Relaxed structures: Pbcn BiVO4(001) on P63/mmc AgCoO2(0001)

1 cell of BiVO4(001) on 8 of AgCoO2(0001), with [100] along [1-100]; the film is strained by −1.4% and −4.3% in the plane and +2.9% along its normal. The learned potential PET-MAD placed the film on the substrate, for up to three pairs of terminations. DFT then relaxed up to 6 Å on each side of the interface, with the rest of the substrate held and the rest of the film rigid, and the same atoms of each slab alone.

The interface (32 Ag, 14 Bi, 32 Co, 120 O and 14 V atoms), relaxed in r2SCAN+rVV10:
212
Lattice="0 4.9414 0 -11.4117 0 0 0 0 57.6" pbc="T T F"
Ag -9.978 0.669 6.638
Ag -7.125 0.669 6.638
Ag -4.272 0.669 6.638
Ag -1.419 0.669 6.638
O -8.559 1.622 8.321
O -5.706 1.622 8.321
O -2.853 1.622 8.321
O 0 1.622 8.321
O -9.985 4.153 8.363
O -7.132 4.153 8.363
O -4.279 4.153 8.363
O -1.426 4.153 8.363
Co -8.56 0.002 9.318
Co -5.707 0.002 9.318
Co -2.854 0.002 9.318
Co -0.002 0.002 9.318
Co -9.987 2.477 9.263
Co -7.134 2.477 9.263
Co -4.281 2.477 9.263
Co -1.428 2.477 9.263
O -9.987 0.843 10.242
O -7.134 0.843 10.242
O -4.281 0.843 10.242
O -1.428 0.843 10.242
O -8.559 3.282 10.225
O -5.707 3.282 10.225
O -2.854 3.282 10.225
O -0.001 3.282 10.225
Ag -9.985 0.824 12.334
Ag -7.132 0.824 12.334
Ag -4.279 0.824 12.334
Ag -1.427 0.824 12.334
Ag -8.559 3.294 12.334
Ag -5.706 3.294 12.334
Ag -2.853 3.294 12.334
Ag 0 3.294 12.334
O -9.985 0.824 14.436
O -7.132 0.824 14.436
O -4.279 0.824 14.436
O -1.427 0.824 14.436
O -8.559 3.294 14.436
O -5.706 3.294 14.436
O -2.853 3.294 14.436
O 0 3.294 14.436
Co -8.559 0 15.395
Co -5.706 0 15.395
Co -2.853 0 15.395
Co 0 0 15.395
Co -9.985 2.471 15.395
Co -7.132 2.471 15.395
Co -4.279 2.471 15.395
Co -1.427 2.471 15.395
O -8.559 1.647 16.354
O -5.706 1.647 16.354
O -2.853 1.647 16.354
O 0 1.647 16.354
O -9.985 4.118 16.354
O -7.132 4.118 16.354
O -4.279 4.118 16.354
O -1.427 4.118 16.354
Ag -8.559 1.647 18.455
Ag -5.706 1.647 18.455
Ag -2.853 1.647 18.455
Ag 0 1.647 18.455
Ag -9.985 4.118 18.455
Ag -7.132 4.118 18.455
Ag -4.279 4.118 18.455
Ag -1.427 4.118 18.455
O -8.559 1.647 20.557
O -5.706 1.647 20.557
O -2.853 1.647 20.557
O 0 1.647 20.557
O -9.985 4.118 20.557
O -7.132 4.118 20.557
O -4.279 4.118 20.557
O -1.427 4.118 20.557
Co -8.559 0 21.516
Co -5.706 0 21.516
Co -2.853 0 21.516
Co 0 0 21.516
Co -9.985 2.471 21.516
Co -7.132 2.471 21.516
Co -4.279 2.471 21.516
Co -1.427 2.471 21.516
O -9.985 0.824 22.475
O -7.132 0.824 22.475
O -4.279 0.824 22.475
O -1.427 0.824 22.475
O -8.559 3.294 22.475
O -5.706 3.294 22.475
O -2.853 3.294 22.475
O 0 3.294 22.475
Ag -9.985 0.824 24.576
Ag -7.132 0.824 24.576
Ag -4.279 0.824 24.576
Ag -1.427 0.824 24.576
Ag -8.559 3.294 24.576
Ag -5.706 3.294 24.576
Ag -2.853 3.294 24.576
Ag 0 3.294 24.576
O -9.985 0.828 26.678
O -7.131 0.827 26.674
O -4.272 0.834 26.678
O -1.423 0.824 26.677
O -11.407 3.315 26.674
O -8.557 3.306 26.673
O -5.704 3.31 26.675
O -2.854 3.307 26.674
Co -5.691 0.024 27.644
Co -9.985 2.493 27.622
Co -7.118 2.477 27.62
Co -4.29 2.493 27.638
Co -1.422 2.49 27.616
Co -8.568 4.94 27.634
Co -2.85 4.933 27.648
Co -0.001 0.002 27.657
O -2.84 1.662 28.549
O -11.41 1.683 28.583
O -8.561 1.656 28.557
O -5.702 1.678 28.588
O -9.991 4.123 28.601
O -7.115 4.118 28.581
O -4.289 4.124 28.585
O -1.416 4.11 28.588
Ag -0.001 2.835 30.384
Ag -6.245 3.424 30.383
Ag -8.858 1.127 30.513
Ag -2.937 1.528 30.561
O -5.526 2.964 32.324
O -11.286 3.838 32.268
O -9.049 0.579 32.534
O -3.286 1.285 32.597
V -10.285 4.62 33.349
V -4.557 2.15 33.405
Bi -7.705 2.19 33.647
Bi -1.988 4.573 33.66
O -0.005 0.598 34.295
O -5.693 1.208 34.309
O -9.546 3.378 34.361
O -3.829 3.367 34.447
O -8.681 1.006 35.246
O -1.196 3.035 35.188
O -6.907 3.744 35.173
O -2.956 0.809 35.266
V -2.241 2.139 36.226
Bi -10.505 2.192 36.218
V -7.943 4.64 36.217
Bi -4.797 4.586 36.226
O -8.786 3.397 37.126
O -3.084 3.369 37.155
O -6.854 0.455 37.258
O -1.14 1.386 37.258
O -5.662 2.926 37.805
O -11.353 3.851 37.826
O -9.48 0.938 37.936
O -3.775 0.897 37.947
Bi -7.735 2.163 38.882
V -4.596 2.162 38.879
V -10.301 4.634 38.895
Bi -2.029 4.632 38.895
O -9.459 3.377 39.798
O -3.776 3.415 39.799
O -11.339 0.449 39.99
O -5.61 1.451 40.01
O -1.155 2.88 40.47
O -6.837 3.885 40.491
O -2.986 0.912 40.684
O -8.72 0.951 40.68
Bi -10.443 2.169 41.597
V -2.168 2.169 41.6
V -7.875 4.639 41.585
Bi -4.737 4.64 41.592
O -8.693 3.382 42.504
O -3.014 3.42 42.506
O -6.86 0.413 42.713
O -1.131 1.416 42.697
O -5.634 2.918 43.196
O -11.316 3.921 43.18
O -9.483 0.943 43.384
O -3.755 0.906 43.389
Bi -7.735 2.163 44.294
V -4.596 2.162 44.291
V -10.301 4.634 44.307
Bi -2.029 4.632 44.306
O -9.459 3.377 45.21
O -3.776 3.415 45.211
O -11.353 0.433 45.385
O -5.638 1.408 45.364
O -1.1 2.898 45.904
O -6.803 3.887 45.91
O -8.748 0.913 46.069
O -3.033 0.927 46.075
V -2.151 2.138 46.96
V -7.858 4.651 46.957
Bi -10.453 2.168 47.078
Bi -4.752 4.619 47.077
O -8.626 3.358 47.903
O -2.921 3.432 47.9
O -6.848 0.546 48.008
O -1.138 1.307 48.013
O -5.618 3.08 48.794
O -11.325 3.713 48.796
O -3.805 0.822 48.895
O -9.514 1.028 48.891
Bi -7.733 2.264 49.638
Bi -2.026 4.529 49.64
V -4.556 2.157 49.83
V -10.263 4.636 49.831
O -3.315 3.039 50.632
O -9.023 3.754 50.632
O -11.306 0.346 50.903
O -5.6 1.507 50.904

The strained slab of Pbcn BiVO4(001) alone (14 Bi, 56 O and 14 V atoms), relaxed in r2SCAN+rVV10:
84
Lattice="0 4.9414 0 -11.4117 0 0 0 0 32" pbc="T T F"
O -5.552 2.813 6.679
O -11.257 3.985 6.682
O -8.968 0.559 6.982
O -3.264 1.296 6.983
V -4.519 2.169 7.761
V -10.224 4.631 7.763
Bi -7.687 2.076 7.981
Bi -1.983 4.723 7.982
O -9.5 3.288 8.711
O -3.794 3.511 8.708
O -11.308 0.606 8.797
O -5.604 1.256 8.797
O -1.137 3.021 9.594
O -6.841 3.785 9.584
O -2.909 0.886 9.696
O -8.617 0.97 9.695
Bi -10.443 2.145 10.507
Bi -4.737 4.65 10.511
V -2.154 2.182 10.649
V -7.859 4.614 10.646
O -8.73 3.382 11.51
O -3.037 3.401 11.518
O -6.8 0.425 11.696
O -1.095 1.427 11.697
O -5.642 2.909 12.213
O -11.336 3.885 12.234
O -9.434 0.918 12.364
O -3.737 0.927 12.37
Bi -7.727 2.169 13.293
V -4.588 2.169 13.29
V -10.293 4.641 13.307
Bi -2.02 4.638 13.306
O -9.451 3.384 14.209
O -3.768 3.422 14.21
O -11.33 0.455 14.401
O -5.601 1.458 14.421
O -1.146 2.887 14.881
O -6.829 3.892 14.902
O -2.978 0.918 15.095
O -8.711 0.958 15.091
Bi -10.434 2.175 16.008
V -2.16 2.175 16.011
V -7.867 4.646 15.996
Bi -4.729 4.647 16.003
O -8.684 3.389 16.915
O -3.006 3.426 16.917
O -6.852 0.419 17.124
O -1.122 1.423 17.108
O -5.626 2.925 17.607
O -11.308 3.927 17.591
O -3.747 0.912 17.8
O -9.474 0.95 17.795
Bi -7.727 2.169 18.705
V -4.588 2.169 18.702
V -10.293 4.641 18.718
Bi -2.02 4.638 18.718
O -9.451 3.384 19.621
O -3.768 3.422 19.622
O -11.345 0.44 19.796
O -5.63 1.415 19.775
O -1.092 2.905 20.315
O -6.795 3.894 20.321
O -8.74 0.92 20.48
O -3.025 0.934 20.487
V -2.142 2.145 21.371
V -7.85 4.658 21.368
Bi -10.444 2.175 21.489
Bi -4.743 4.626 21.488
O -8.618 3.365 22.314
O -2.913 3.439 22.311
O -6.84 0.553 22.42
O -1.13 1.314 22.424
O -5.609 3.087 23.205
O -11.316 3.72 23.207
O -3.796 0.829 23.306
O -9.506 1.035 23.302
Bi -7.725 2.27 24.049
Bi -2.018 4.535 24.051
V -4.548 2.164 24.241
V -10.255 4.643 24.242
O -3.307 3.046 25.043
O -9.015 3.76 25.043
O -11.298 0.353 25.314
O -5.592 1.514 25.315
